Relaxed structures: C2/c Cu6Sn5(001) on I4/mmm Ca2ZnN2(001)

2 cells of Cu6Sn5(001) on 6 of Ca2ZnN2(001), with [010] along [010]; the film is strained by −1.5% and −2.3% in the plane and +1.9% along its normal. The learned potential PET-MAD placed the film on the substrate, for up to three pairs of terminations. DFT then relaxed up to 6 Å on each side of the interface, with the rest of the substrate held and the rest of the film rigid, and the same atoms of each slab alone.

The interface (48 Ca, 36 Cu, 48 N, 30 Sn and 24 Zn atoms), relaxed in r2SCAN+rVV10:
186
Lattice="7.1265 0 0 0 10.6898 0 0 0 51.84" pbc="T T F"
Ca 0.001 0.002 6.675
Ca 3.565 0.002 6.675
Ca 0.001 3.565 6.675
Ca 3.565 3.565 6.675
Ca 0.001 7.128 6.675
Ca 3.565 7.128 6.675
N 1.78 1.784 6.917
N 5.343 1.784 6.917
N 1.78 5.347 6.917
N 5.343 5.347 6.917
N 1.78 8.911 6.917
N 5.343 8.911 6.917
Zn 1.783 1.784 8.744
Zn 5.346 1.784 8.744
Zn 1.783 5.347 8.744
Zn 5.346 5.347 8.744
Zn 1.783 8.91 8.744
Zn 5.346 8.91 8.744
N 1.784 1.78 10.563
N 5.347 1.78 10.563
N 1.784 5.343 10.563
N 5.347 5.343 10.563
N 1.784 8.906 10.563
N 5.347 8.906 10.563
Ca 0 -0.001 10.766
Ca 3.564 -0.001 10.766
Ca 0 3.562 10.766
Ca 3.564 3.562 10.766
Ca 0 7.126 10.766
Ca 3.564 7.126 10.766
Ca 1.782 1.782 12.933
Ca 5.345 1.782 12.933
Ca 1.782 5.345 12.933
Ca 5.345 5.345 12.933
Ca 1.782 8.908 12.933
Ca 5.345 8.908 12.933
N 0 0 13.146
N 3.563 0 13.146
N 0 3.563 13.146
N 3.563 3.563 13.146
N 0 7.127 13.146
N 3.563 7.127 13.146
Zn 0 0 14.972
Zn 3.563 0 14.972
Zn 0 3.563 14.972
Zn 3.563 3.563 14.972
Zn 0 7.127 14.972
Zn 3.563 7.127 14.972
N 0 0 16.798
N 3.563 0 16.798
N 0 3.563 16.798
N 3.563 3.563 16.798
N 0 7.127 16.798
N 3.563 7.127 16.798
Ca 1.782 1.782 17.011
Ca 5.345 1.782 17.011
Ca 1.782 5.345 17.011
Ca 5.345 5.345 17.011
Ca 1.782 8.908 17.011
Ca 5.345 8.908 17.011
Ca 0 0 19.198
Ca 3.563 0 19.198
Ca 0 3.563 19.198
Ca 3.563 3.563 19.198
Ca 0 7.127 19.198
Ca 3.563 7.127 19.198
N 1.782 1.782 19.41
N 5.345 1.782 19.41
N 1.782 5.345 19.41
N 5.345 5.345 19.41
N 1.782 8.908 19.41
N 5.345 8.908 19.41
Zn 1.782 1.782 21.237
Zn 5.345 1.782 21.237
Zn 1.782 5.345 21.237
Zn 5.345 5.345 21.237
Zn 1.782 8.908 21.237
Zn 5.345 8.908 21.237
N 1.782 1.782 23.063
N 5.345 1.782 23.063
N 1.782 5.345 23.063
N 5.345 5.345 23.063
N 1.782 8.908 23.063
N 5.345 8.908 23.063
Ca 0 0 23.276
Ca 3.563 0 23.276
Ca 0 3.563 23.276
Ca 3.563 3.563 23.276
Ca 0 7.127 23.276
Ca 3.563 7.127 23.276
Ca 1.791 8.907 25.409
Ca 5.343 8.908 25.437
N 3.56 0.009 25.544
Ca 1.785 1.781 25.482
Ca 5.349 1.786 25.456
Ca 1.787 5.345 25.48
Ca 5.345 5.339 25.465
N 3.563 7.123 25.563
N 7.123 0 25.692
N 3.568 3.564 25.722
N 7.124 7.119 25.685
N 7.125 3.565 25.814
Zn 3.619 0.017 27.34
Zn 3.61 7.097 27.363
Zn 7.117 7.171 27.503
Zn 0.006 10.664 27.512
Zn 3.583 3.513 27.551
Zn 0 3.592 27.65
N 3.639 10.659 29.123
N 3.596 7.112 29.152
Ca 1.899 8.93 29.178
N 0.077 0.003 29.346
N 0.016 7.172 29.328
N 3.569 3.511 29.383
Ca 5.367 1.599 29.497
N 0.066 3.598 29.519
Ca 5.293 5.518 29.605
Ca 1.856 1.684 29.713
Ca 1.885 5.38 29.679
Ca 5.211 8.901 29.708
Cu 0.352 7.625 31.173
Cu 3.858 3.149 31.268
Cu 0.2 10.365 31.306
Sn 6.581 3.681 31.671
Sn 2.537 9.183 32.112
Cu 4.319 5.114 32.514
Cu 2.878 1.003 32.551
Sn 5.421 0.88 32.691
Cu 6.494 6.098 32.768
Sn 1.976 6.205 32.816
Cu 0.683 1.921 33.093
Cu 4.335 7.447 33.156
Sn 6.644 8.714 33.466
Sn 2.972 3.275 33.764
Cu 0.575 4.306 34.199
Cu 4.121 9.702 34.183
Sn 1.694 0.085 34.82
Sn 5.315 5.385 34.98
Cu 4.085 1.233 35.203
Cu 0.552 6.595 35.163
Sn 6.488 2.355 35.421
Sn 2.967 7.713 35.478
Cu 0.523 8.826 36.148
Cu 4.098 3.448 36.255
Sn 1.656 4.482 36.619
Sn 5.218 9.832 36.592
Cu 0.368 0.426 37.181
Cu 3.932 5.771 37.181
Sn 2.696 1.588 37.646
Cu 5.274 1.584 37.645
Cu 1.71 6.928 37.645
Sn 6.26 6.933 37.646
Cu 0.372 2.74 38.116
Cu 3.935 8.085 38.116
Sn 5.205 4.028 38.723
Sn 1.642 9.373 38.723
Cu 0.522 5.064 39.051
Cu 4.086 10.409 39.051
Sn 6.518 0.777 39.827
Sn 2.955 6.122 39.827
Cu 4.103 1.946 40.12
Cu 0.54 7.291 40.12
Sn 1.694 3.139 40.393
Sn 5.257 8.484 40.393
Cu 4.103 4.171 41.199
Cu 0.539 9.515 41.199
Sn 6.549 5.193 41.489
Sn 2.986 10.538 41.489
Cu 0.746 1.138 42.098
Cu 4.309 6.483 42.098
Cu 2.945 2.322 42.526
Cu 6.508 7.667 42.526
Sn 5.547 2.267 42.577
Sn 1.984 7.612 42.577
Cu 0.759 3.467 42.965
Cu 4.322 8.812 42.965
Sn 3.037 4.818 43.798
Sn 6.6 10.163 43.798
Cu 4.056 0.382 43.922
Cu 0.493 5.727 43.922
Sn 1.657 1.549 44.822
Cu 4.129 2.679 44.768
Sn 5.22 6.894 44.822
Cu 0.566 8.024 44.768
Sn 6.429 3.778 45.252
Sn 2.866 9.123 45.252

The strained slab of C2/c Cu6Sn5(001) alone (36 Cu and 30 Sn atoms), relaxed in r2SCAN+rVV10:
66
Lattice="7.1265 0 0 0 10.6898 0 0 0 26.88" pbc="T T F"
Sn 6.643 3.836 6.626
Sn 3.08 9.181 6.626
Cu 4.263 2.728 6.658
Cu 0.7 8.073 6.658
Cu 4.393 5.043 7.406
Cu 0.829 10.388 7.407
Sn 5.591 0.765 7.605
Sn 2.028 6.108 7.599
Cu 2.994 0.873 7.766
Cu 6.557 6.218 7.766
Cu 0.733 2.03 8.163
Cu 4.295 7.373 8.163
Sn 2.957 3.3 8.796
Sn 6.52 8.644 8.795
Cu 0.552 4.335 9.178
Cu 4.115 9.679 9.179
Sn 1.745 0.06 9.925
Sn 5.308 5.405 9.924
Cu 4.123 1.232 10.204
Cu 0.559 6.577 10.204
Sn 6.502 2.333 10.432
Sn 2.938 7.677 10.431
Cu 4.114 3.473 11.251
Cu 0.551 8.818 11.251
Sn 1.653 4.489 11.61
Sn 5.216 9.834 11.611
Cu 0.368 0.437 12.192
Cu 3.931 5.782 12.192
Sn 2.696 1.6 12.658
Cu 5.273 1.595 12.656
Cu 1.71 6.94 12.656
Sn 6.259 6.945 12.658
Cu 0.371 2.752 13.127
Cu 3.934 8.096 13.127
Sn 5.205 4.04 13.734
Sn 1.641 9.385 13.734
Cu 0.522 5.076 14.062
Cu 4.085 10.421 14.062
Sn 6.518 0.789 14.839
Sn 2.955 6.134 14.839
Cu 4.103 1.958 15.131
Cu 0.54 7.303 15.131
Sn 1.693 3.151 15.405
Sn 5.256 8.496 15.405
Cu 4.102 4.183 16.21
Cu 0.539 9.527 16.21
Sn 6.548 5.205 16.5
Sn 2.985 10.55 16.5
Cu 0.745 1.15 17.109
Cu 4.309 6.495 17.109
Cu 2.944 2.334 17.538
Cu 6.508 7.679 17.538
Sn 5.547 2.279 17.588
Sn 1.984 7.624 17.588
Cu 0.758 3.479 17.977
Cu 4.322 8.824 17.977
Sn 3.036 4.83 18.809
Sn 6.599 10.175 18.809
Cu 4.056 0.394 18.934
Cu 0.493 5.739 18.934
Sn 1.656 1.561 19.833
Cu 4.129 2.691 19.78
Sn 5.219 6.906 19.833
Cu 0.565 8.036 19.78
Sn 6.429 3.79 20.264
Sn 2.865 9.135 20.264

The interface (48 Ca, 36 Cu, 48 N, 30 Sn and 24 Zn atoms), relaxed in r2SCAN+rVV10:
186
Lattice="7.1265 0 0 0 10.6898 0 0 0 51.84" pbc="T T F"
Ca 0.001 0.002 6.597
Ca 3.565 0.002 6.597
Ca 0.001 3.565 6.597
Ca 3.565 3.565 6.597
Ca 0.001 7.128 6.597
Ca 3.565 7.128 6.597
N 1.78 1.784 6.838
N 5.343 1.784 6.838
N 1.78 5.347 6.838
N 5.343 5.347 6.838
N 1.78 8.911 6.838
N 5.343 8.911 6.838
Zn 1.783 1.784 8.665
Zn 5.346 1.784 8.665
Zn 1.783 5.347 8.665
Zn 5.346 5.347 8.665
Zn 1.783 8.91 8.665
Zn 5.346 8.91 8.665
N 1.784 1.78 10.485
N 5.347 1.78 10.485
N 1.784 5.343 10.485
N 5.347 5.343 10.485
N 1.784 8.906 10.485
N 5.347 8.906 10.485
Ca 0 -0.001 10.688
Ca 3.564 -0.001 10.688
Ca 0 3.562 10.688
Ca 3.564 3.562 10.688
Ca 0 7.126 10.688
Ca 3.564 7.126 10.688
Ca 1.782 1.782 12.854
Ca 5.345 1.782 12.854
Ca 1.782 5.345 12.854
Ca 5.345 5.345 12.854
Ca 1.782 8.908 12.854
Ca 5.345 8.908 12.854
N 0 0 13.067
N 3.563 0 13.067
N 0 3.563 13.067
N 3.563 3.563 13.067
N 0 7.127 13.067
N 3.563 7.127 13.067
Zn 0 0 14.893
Zn 3.563 0 14.893
Zn 0 3.563 14.893
Zn 3.563 3.563 14.893
Zn 0 7.127 14.893
Zn 3.563 7.127 14.893
N 0 0 16.72
N 3.563 0 16.72
N 0 3.563 16.72
N 3.563 3.563 16.72
N 0 7.127 16.72
N 3.563 7.127 16.72
Ca 1.782 1.782 16.932
Ca 5.345 1.782 16.932
Ca 1.782 5.345 16.932
Ca 5.345 5.345 16.932
Ca 1.782 8.908 16.932
Ca 5.345 8.908 16.932
Ca 0 0 19.119
Ca 3.563 0 19.119
Ca 0 3.563 19.119
Ca 3.563 3.563 19.119
Ca 0 7.127 19.119
Ca 3.563 7.127 19.119
N 1.782 1.782 19.332
N 5.345 1.782 19.332
N 1.782 5.345 19.332
N 5.345 5.345 19.332
N 1.782 8.908 19.332
N 5.345 8.908 19.332
Zn 1.782 1.782 21.158
Zn 5.345 1.782 21.158
Zn 1.782 5.345 21.158
Zn 5.345 5.345 21.158
Zn 1.782 8.908 21.158
Zn 5.345 8.908 21.158
N 1.782 1.782 22.984
N 5.345 1.782 22.984
N 1.782 5.345 22.984
N 5.345 5.345 22.984
N 1.782 8.908 22.984
N 5.345 8.908 22.984
Ca 0 0 23.197
Ca 3.563 0 23.197
Ca 0 3.563 23.197
Ca 3.563 3.563 23.197
Ca 0 7.127 23.197
Ca 3.563 7.127 23.197
Ca 1.786 5.353 25.348
Ca 1.788 1.795 25.377
Ca 5.345 1.792 25.36
Ca 5.345 5.354 25.372
Ca 1.787 8.901 25.392
Ca 5.351 8.898 25.381
N 3.566 3.567 25.476
N 3.557 7.128 25.516
N 3.565 -0.001 25.598
N 0.006 3.565 25.604
N 0.004 7.129 25.637
N 0.002 0.007 25.677
Zn 3.533 3.628 27.273
Zn 3.574 7.117 27.332
Zn 7.115 3.607 27.424
Zn 3.594 10.655 27.408
Zn 0.059 0.059 27.501
Zn 0.078 7.108 27.462
N 3.523 3.611 29.061
N 3.657 7.152 29.128
N 3.629 0.012 29.229
Ca 5.241 1.969 29.231
N 7.067 3.619 29.252
N 0.102 7.159 29.3
Ca 5.442 8.814 29.344
N 0.138 0.028 29.353
Ca 1.891 1.855 29.51
Ca 1.8 5.29 29.456
Ca 5.228 5.361 29.667
Ca 1.958 8.892 29.676
Cu 4.08 0.036 31.078
Cu 6.899 3.331 31.223
Cu 0.237 7.089 31.232
Sn 6.774 0.547 31.496
Sn 2.912 6.513 32.1
Cu 4.697 2.134 32.229
Sn 2.165 3.32 32.371
Sn 5.429 8.535 32.425
Cu 4.459 4.426 33.048
Cu 0.803 9.63 33.121
Sn 6.903 5.377 33.159
Sn 3.233 10.688 33.44
Cu 1.008 1.337 34.056
Cu 4.568 6.635 34.199
Cu 3.275 2.436 34.567
Sn 5.863 2.534 34.607
Cu 6.792 7.792 34.569
Sn 2.238 7.92 34.619
Cu 1.053 3.672 34.943
Cu 4.612 8.998 35.028
Sn 3.297 4.898 35.638
Sn 6.869 10.3 35.589
Cu 4.422 0.617 35.94
Cu 0.847 5.959 35.888
Sn 2.004 1.677 36.737
Sn 5.557 7.007 36.733
Cu 4.423 2.838 37.012
Cu 0.86 8.183 37.012
Sn 6.848 4.016 37.31
Sn 3.284 9.361 37.31
Cu 4.401 5.063 38.084
Cu 0.837 10.408 38.084
Sn 5.515 0.749 38.412
Sn 1.952 6.094 38.412
Cu 0.687 2.037 39.02
Cu 4.25 7.382 39.02
Sn 3.015 3.199 39.486
Cu 5.592 3.195 39.484
Cu 2.029 8.54 39.484
Sn 6.579 8.544 39.486
Cu 0.69 4.351 39.955
Cu 4.254 9.696 39.955
Sn 1.986 0.317 40.551
Sn 5.549 5.662 40.551
Cu 4.405 1.325 40.902
Cu 0.842 6.67 40.902
Sn 6.832 2.408 41.699
Sn 3.269 7.753 41.699
Cu 4.461 3.556 41.926
Cu 0.897 8.901 41.926
Sn 2.057 4.737 42.178
Sn 5.621 10.082 42.178
Cu 0.921 0.452 42.956
Cu 4.484 5.797 42.956
Sn 3.404 1.505 43.489
Sn 6.968 6.85 43.489
Cu 1.089 2.721 43.946
Cu 4.652 8.066 43.946
Cu 3.299 3.95 44.322
Cu 6.862 9.295 44.322
Sn 5.855 3.963 44.438
Sn 2.292 9.307 44.438
Cu 1.107 5.011 44.701
Cu 4.671 10.356 44.701
Sn 6.733 1.049 45.349
Sn 3.17 6.394 45.349

The strained slab of C2/c Cu6Sn5(001) alone (36 Cu and 30 Sn atoms), relaxed in r2SCAN+rVV10:
66
Lattice="7.1265 0 0 0 10.6898 0 0 0 28" pbc="T T F"
Cu 4.756 10.522 7.025
Sn 7.115 0.826 7.091
Sn 3.309 6.31 7.432
Sn 2.32 3.231 7.722
Sn 5.719 8.295 7.738
Cu 4.689 2.048 7.948
Cu 1.076 7.525 7.88
Cu 6.887 3.15 8.154
Cu 4.572 4.371 8.792
Cu 0.786 9.748 8.844
Sn 6.994 5.526 8.903
Sn 3.206 0.038 9.008
Cu 0.999 1.387 9.668
Cu 4.668 6.689 9.755
Cu 3.247 2.482 10.158
Sn 2.34 7.871 10.154
Cu 6.842 7.882 10.233
Sn 5.839 2.481 10.397
Cu 1.06 3.699 10.562
Cu 4.627 9.03 10.596
Sn 3.322 4.942 11.17
Sn 6.862 10.314 11.238
Cu 0.889 5.992 11.53
Cu 4.397 0.619 11.558
Sn 1.997 1.701 12.326
Sn 5.564 7.019 12.334
Cu 4.42 2.876 12.624
Cu 0.856 8.22 12.624
Sn 6.844 4.053 12.922
Sn 3.28 9.398 12.922
Cu 4.397 5.1 13.695
Cu 0.833 10.445 13.695
Sn 5.511 0.786 14.024
Sn 1.948 6.131 14.024
Cu 0.683 2.074 14.632
Cu 4.246 7.419 14.632
Sn 3.011 3.236 15.097
Cu 5.588 3.232 15.096
Cu 2.025 8.577 15.096
Sn 6.575 8.581 15.097
Cu 0.686 4.388 15.567
Cu 4.25 9.733 15.567
Sn 1.982 0.354 16.163
Sn 5.545 5.699 16.163
Cu 4.401 1.362 16.514
Cu 0.838 6.707 16.514
Sn 6.829 2.446 17.311
Sn 3.265 7.79 17.311
Cu 4.457 3.593 17.538
Cu 0.893 8.938 17.538
Sn 2.053 4.774 17.79
Sn 5.617 10.119 17.79
Cu 0.917 0.489 18.568
Cu 4.48 5.834 18.568
Sn 3.4 1.542 19.101
Sn 6.964 6.887 19.101
Cu 1.085 2.758 19.558
Cu 4.648 8.103 19.558
Cu 3.295 3.987 19.934
Cu 6.858 9.332 19.934
Sn 5.851 4 20.049
Sn 2.288 9.345 20.049
Cu 1.103 5.048 20.313
Cu 4.667 10.393 20.313
Sn 6.729 1.087 20.961
Sn 3.166 6.431 20.961

The interface (48 Ca, 36 Cu, 48 N, 30 Sn and 24 Zn atoms), relaxed in r2SCAN+rVV10:
186
Lattice="7.1265 0 0 0 10.6898 0 0 0 51.84" pbc="T T F"
Ca 0.001 0.002 6.506
Ca 3.565 0.002 6.506
Ca 0.001 3.565 6.506
Ca 3.565 3.565 6.506
Ca 0.001 7.128 6.506
Ca 3.565 7.128 6.506
N 1.78 1.784 6.748
N 5.343 1.784 6.748
N 1.78 5.347 6.748
N 5.343 5.347 6.748
N 1.78 8.911 6.748
N 5.343 8.911 6.748
Zn 1.783 1.784 8.574
Zn 5.346 1.784 8.574
Zn 1.783 5.347 8.574
Zn 5.346 5.347 8.574
Zn 1.783 8.91 8.574
Zn 5.346 8.91 8.574
N 1.784 1.78 10.394
N 5.347 1.78 10.394
N 1.784 5.343 10.394
N 5.347 5.343 10.394
N 1.784 8.906 10.394
N 5.347 8.906 10.394
Ca 0 -0.001 10.597
Ca 3.564 -0.001 10.597
Ca 0 3.562 10.597
Ca 3.564 3.562 10.597
Ca 0 7.126 10.597
Ca 3.564 7.126 10.597
Ca 1.782 1.782 12.763
Ca 5.345 1.782 12.763
Ca 1.782 5.345 12.763
Ca 5.345 5.345 12.763
Ca 1.782 8.908 12.763
Ca 5.345 8.908 12.763
N 0 0 12.976
N 3.563 0 12.976
N 0 3.563 12.976
N 3.563 3.563 12.976
N 0 7.127 12.976
N 3.563 7.127 12.976
Zn 0 0 14.802
Zn 3.563 0 14.802
Zn 0 3.563 14.802
Zn 3.563 3.563 14.802
Zn 0 7.127 14.802
Zn 3.563 7.127 14.802
N 0 0 16.629
N 3.563 0 16.629
N 0 3.563 16.629
N 3.563 3.563 16.629
N 0 7.127 16.629
N 3.563 7.127 16.629
Ca 1.782 1.782 16.841
Ca 5.345 1.782 16.841
Ca 1.782 5.345 16.841
Ca 5.345 5.345 16.841
Ca 1.782 8.908 16.841
Ca 5.345 8.908 16.841
Ca 0 0 19.028
Ca 3.563 0 19.028
Ca 0 3.563 19.028
Ca 3.563 3.563 19.028
Ca 0 7.127 19.028
Ca 3.563 7.127 19.028
N 1.782 1.782 19.241
N 5.345 1.782 19.241
N 1.782 5.345 19.241
N 5.345 5.345 19.241
N 1.782 8.908 19.241
N 5.345 8.908 19.241
Zn 1.782 1.782 21.067
Zn 5.345 1.782 21.067
Zn 1.782 5.345 21.067
Zn 5.345 5.345 21.067
Zn 1.782 8.908 21.067
Zn 5.345 8.908 21.067
N 1.782 1.782 22.894
N 5.345 1.782 22.894
N 1.782 5.345 22.894
N 5.345 5.345 22.894
N 1.782 8.908 22.894
N 5.345 8.908 22.894
Ca 0 0 23.106
Ca 3.563 0 23.106
Ca 0 3.563 23.106
Ca 3.563 3.563 23.106
Ca 0 7.127 23.106
Ca 3.563 7.127 23.106
Ca 1.796 1.781 25.281
Ca 5.331 1.782 25.277
Ca 1.782 5.343 25.317
Ca 5.346 5.339 25.327
Ca 1.767 8.916 25.276
Ca 5.357 8.919 25.272
N 3.563 0.002 25.425
N 7.123 0.004 25.414
N 3.563 3.57 25.429
N 7.125 7.121 25.414
N 7.125 3.562 25.697
N 3.565 7.128 25.692
Zn 7.113 0.07 27.22
Zn 7.094 7.106 27.23
Zn 3.569 10.679 27.236
Zn 3.584 3.575 27.253
Zn 0.018 3.478 27.523
Zn 3.589 7.199 27.512
N 7.124 0.077 29.018
N 7.091 7.097 29.025
N 3.565 10.657 29.037
N 3.596 3.608 29.053
Ca 1.653 9.01 29.303
N 0.044 3.533 29.41
Ca 1.759 5.356 29.365
N 3.558 7.182 29.4
Ca 5.43 9.024 29.359
Ca 1.896 1.648 29.481
Ca 5.236 1.72 29.486
Ca 5.334 5.362 29.634
Sn 3.406 7.712 31.531
Sn 0.106 3.146 31.582
Sn 6.156 10.488 32.177
Cu 4.939 3.885 32.332
Sn 2.506 4.962 32.343
Cu 1.493 9.312 32.266
Cu 1.272 1.006 32.866
Cu 4.925 6.21 33.027
Sn 3.771 1.724 33.054
Sn 0.244 7.166 33.089
Cu 5.079 8.521 33.853
Cu 1.565 3.145 34.092
Cu 0.194 9.621 34.409
Cu 3.768 4.276 34.514
Sn 2.787 9.73 34.513
Sn 6.353 4.376 34.553
Cu 5.115 0.133 34.801
Cu 1.551 5.51 34.85
Sn 0.232 1.406 35.431
Sn 3.82 6.803 35.443
Cu 4.927 2.437 35.763
Cu 1.361 7.812 35.778
Sn 2.526 3.493 36.624
Sn 6.073 8.852 36.563
Cu 4.905 4.694 36.901
Cu 1.348 10.053 36.864
Sn 3.781 0.534 37.151
Sn 0.217 5.879 37.151
Cu 1.334 1.581 37.925
Cu 4.897 6.926 37.925
Sn 6.011 2.611 38.253
Sn 2.448 7.956 38.253
Cu 1.183 3.899 38.861
Cu 4.747 9.244 38.861
Sn 3.511 5.062 39.327
Cu 6.088 5.058 39.325
Cu 2.525 10.402 39.325
Sn 7.075 10.407 39.327
Cu 4.75 0.869 39.796
Cu 1.187 6.213 39.796
Sn 2.457 2.157 40.403
Sn 6.02 7.502 40.403
Cu 4.909 3.183 40.721
Cu 1.345 8.528 40.721
Sn 0.198 4.276 41.535
Sn 3.761 9.621 41.535
Cu 1.388 0.071 41.784
Cu 4.951 5.416 41.784
Sn 6.101 1.24 42.058
Sn 2.538 6.585 42.058
Cu 1.349 2.311 42.824
Cu 4.912 7.656 42.824
Sn 3.775 3.347 43.167
Sn 0.212 8.692 43.167
Cu 1.544 4.62 43.816
Cu 5.107 9.964 43.816
Cu 0.226 0.434 44.222
Cu 3.789 5.779 44.222
Sn 2.837 0.556 44.302
Sn 6.4 5.901 44.302
Cu 5.207 1.614 44.574
Cu 1.643 6.959 44.574
Cu 5.091 3.936 45.305
Cu 1.528 9.281 45.305
Sn 0.324 2.822 45.378
Sn 3.888 8.167 45.378

The strained slab of C2/c Cu6Sn5(001) alone (36 Cu and 30 Sn atoms), relaxed in r2SCAN+rVV10:
66
Lattice="7.1265 0 0 0 10.6898 0 0 0 26.88" pbc="T T F"
Sn 0.117 2.885 6.598
Sn 3.679 8.229 6.598
Sn 2.449 5.109 7.029
Sn 6.011 10.454 7.03
Cu 4.926 3.977 7.086
Cu 1.362 9.322 7.086
Cu 1.268 0.928 7.915
Cu 4.831 6.273 7.915
Sn 3.789 1.824 7.979
Sn 0.226 7.169 7.979
Cu 1.532 3.191 8.887
Cu 5.094 8.536 8.887
Cu 3.728 4.328 9.322
Sn 6.329 4.405 9.294
Cu 0.164 9.672 9.322
Sn 2.765 9.75 9.294
Cu 5.083 0.187 9.731
Cu 1.52 5.532 9.73
Sn 0.204 1.451 10.351
Sn 3.767 6.796 10.351
Cu 4.898 2.497 10.649
Cu 1.335 7.841 10.649
Sn 2.476 3.51 11.44
Sn 6.039 8.855 11.441
Cu 4.883 4.716 11.757
Cu 1.32 10.061 11.756
Sn 3.767 0.545 12.038
Sn 0.204 5.89 12.038
Cu 1.32 1.593 12.812
Cu 4.883 6.938 12.812
Sn 5.997 2.623 13.14
Sn 2.434 7.968 13.14
Cu 1.17 3.911 13.748
Cu 4.733 9.256 13.748
Sn 3.498 5.074 14.213
Cu 6.075 5.069 14.213
Cu 2.511 10.414 14.213
Sn 7.061 10.418 14.213
Cu 4.736 0.88 14.683
Cu 1.173 6.225 14.683
Sn 2.443 2.169 15.29
Sn 6.006 7.514 15.29
Cu 4.895 3.194 15.608
Cu 1.332 8.539 15.608
Sn 0.184 4.287 16.422
Sn 3.747 9.632 16.422
Cu 1.374 0.083 16.671
Cu 4.938 5.428 16.671
Sn 6.087 1.252 16.945
Sn 2.524 6.597 16.945
Cu 1.335 2.323 17.711
Cu 4.899 7.668 17.711
Sn 3.761 3.359 18.054
Sn 0.198 8.704 18.054
Cu 1.53 4.631 18.703
Cu 5.094 9.976 18.703
Cu 0.212 0.446 19.109
Cu 3.776 5.791 19.109
Sn 2.823 0.567 19.189
Sn 6.386 5.912 19.189
Cu 5.193 1.626 19.461
Cu 1.63 6.971 19.461
Cu 5.078 3.947 20.192
Cu 1.514 9.292 20.192
Sn 0.311 2.834 20.265
Sn 3.874 8.178 20.265
